Relaxed point defects in Y2O3 (Pnma)

Each is one defect in a periodic cell, named by the atoms that it adds and removes. Nearby atoms may have rearranged, and its site needn't be the most stable one. Unless it was free, the lattice is the bulk crystal's, which may come from another functional.

Zn in place of one Y atom (O72Y47Zn, atomic moments summing to 0.9 μB), relaxed in r2SCAN:
120
Lattice="5.9752 -9.9441 0 5.9752 9.9441 0 0 0 12.9259" pbc="T T T"
O 6.742 -7.895 0.395
Y 4.442 2.473 0.631
Y 10.356 2.487 0.641
Y 4.419 -4.133 0.67
Y 10.382 -0.889 0.704
Y 4.426 -0.822 0.658
Y 4.402 5.764 0.656
O 6.782 -4.174 0.825
O 6.811 -0.831 0.818
O 6.817 2.48 0.81
O 6.795 5.799 0.828
O 0.757 -0.949 0.868
O 3.032 4.082 1.307
O 3.153 -2.473 1.434
O 9.083 -2.52 1.385
O 9.137 0.82 1.434
O 9.111 4.151 1.405
O 3.316 0.836 1.591
Y 1.196 0.81 2.253
Y 7.043 -2.455 2.574
Y 7.081 0.841 2.585
Y 7.056 4.151 2.551
Y 7.035 7.453 2.586
O 5.296 -7.408 2.733
Y 7.06 -5.724 2.653
O 5.234 2.549 2.838
O 5.172 5.78 2.839
O 5.203 -4.125 2.854
O 5.236 -0.856 2.851
O 11.146 -0.854 2.871
O 2.191 -0.815 3.615
O 8.201 -0.835 3.63
O 2.21 2.502 3.598
O 8.221 2.505 3.622
O 8.19 5.782 3.646
O 8.194 -4.12 3.651
Y 4.065 -5.785 3.903
Y 4.058 -2.47 3.901
Y 10.033 -2.491 3.937
Y 4.065 0.837 3.867
Y 10.13 0.84 3.889
Y 4.092 4.13 3.949
O 6.158 -5.785 5.021
O 6.153 0.847 5.032
O 6.121 -2.48 5.092
O 6.115 4.152 5.114
O 6.127 7.451 5.07
O 6.056 -9.101 5.19
O 3.808 -0.816 5.638
O 3.812 2.488 5.645
O 9.806 2.528 5.64
O 3.818 -4.14 5.659
O 9.783 -0.837 5.659
O 3.807 5.802 5.678
Y 7.413 -7.46 5.779
Y 7.41 -4.131 5.85
Y 1.427 -0.814 5.781
Y 7.413 -0.817 5.809
Y 7.432 2.496 5.804
Y 7.419 5.808 5.831
Y 4.532 -5.787 7.136
Y 4.544 -2.474 7.116
Y 4.53 0.835 7.104
Y 10.522 0.838 7.112
Y 4.551 4.15 7.134
Y 4.536 7.46 7.134
O 8.122 -5.82 7.286
O 2.159 -2.459 7.286
O 8.139 -2.473 7.298
O 2.148 0.836 7.284
O 8.14 0.851 7.272
O 8.141 4.146 7.299
O 5.799 -7.446 7.918
O 5.831 -4.133 7.868
O 5.83 -0.815 7.851
O 5.812 2.483 7.89
O 5.833 5.811 7.884
O 5.804 9.12 7.915
Y 1.899 -0.811 9.016
Y 7.876 -0.822 9.022
Y 1.91 2.498 9.017
Y 7.889 2.49 9.029
Y 7.88 5.818 9.047
Y 7.881 -4.142 9.06
O 3.762 -5.782 9.316
O 3.757 -2.465 9.315
O 9.729 -2.497 9.31
O 3.754 0.817 9.29
O 9.726 0.829 9.303
O 3.763 4.156 9.29
O 6.741 -5.81 10.098
O 6.749 -2.472 10.103
O 6.751 0.828 10.095
O 6.757 4.152 10.096
O 6.75 7.485 10.103
O 0.731 0.843 10.163
Y 4.916 -7.443 10.34
Y 10.886 -0.857 10.336
Y 4.912 2.489 10.337
Y 4.883 -4.125 10.392
Y 4.894 -0.812 10.376
Y 4.888 5.793 10.382
O 8.772 -4.185 11.509
O 2.83 -4.11 11.535
O 8.828 -0.828 11.535
O 2.925 2.496 11.461
O 8.812 2.491 11.531
O 2.848 -0.749 11.582
Zn 1.837 0.908 11.921
O 10.836 0.776 12.04
O 5.147 -5.808 12.138
O 5.148 -2.486 12.119
O 5.171 0.829 12.116
O 5.164 4.153 12.115
O 5.114 7.426 12.108
Y 7.521 -5.902 12.277
Y 7.524 -2.518 12.289
Y 1.532 -2.403 12.289
Y 7.521 0.826 12.276
Y 7.527 4.174 12.275
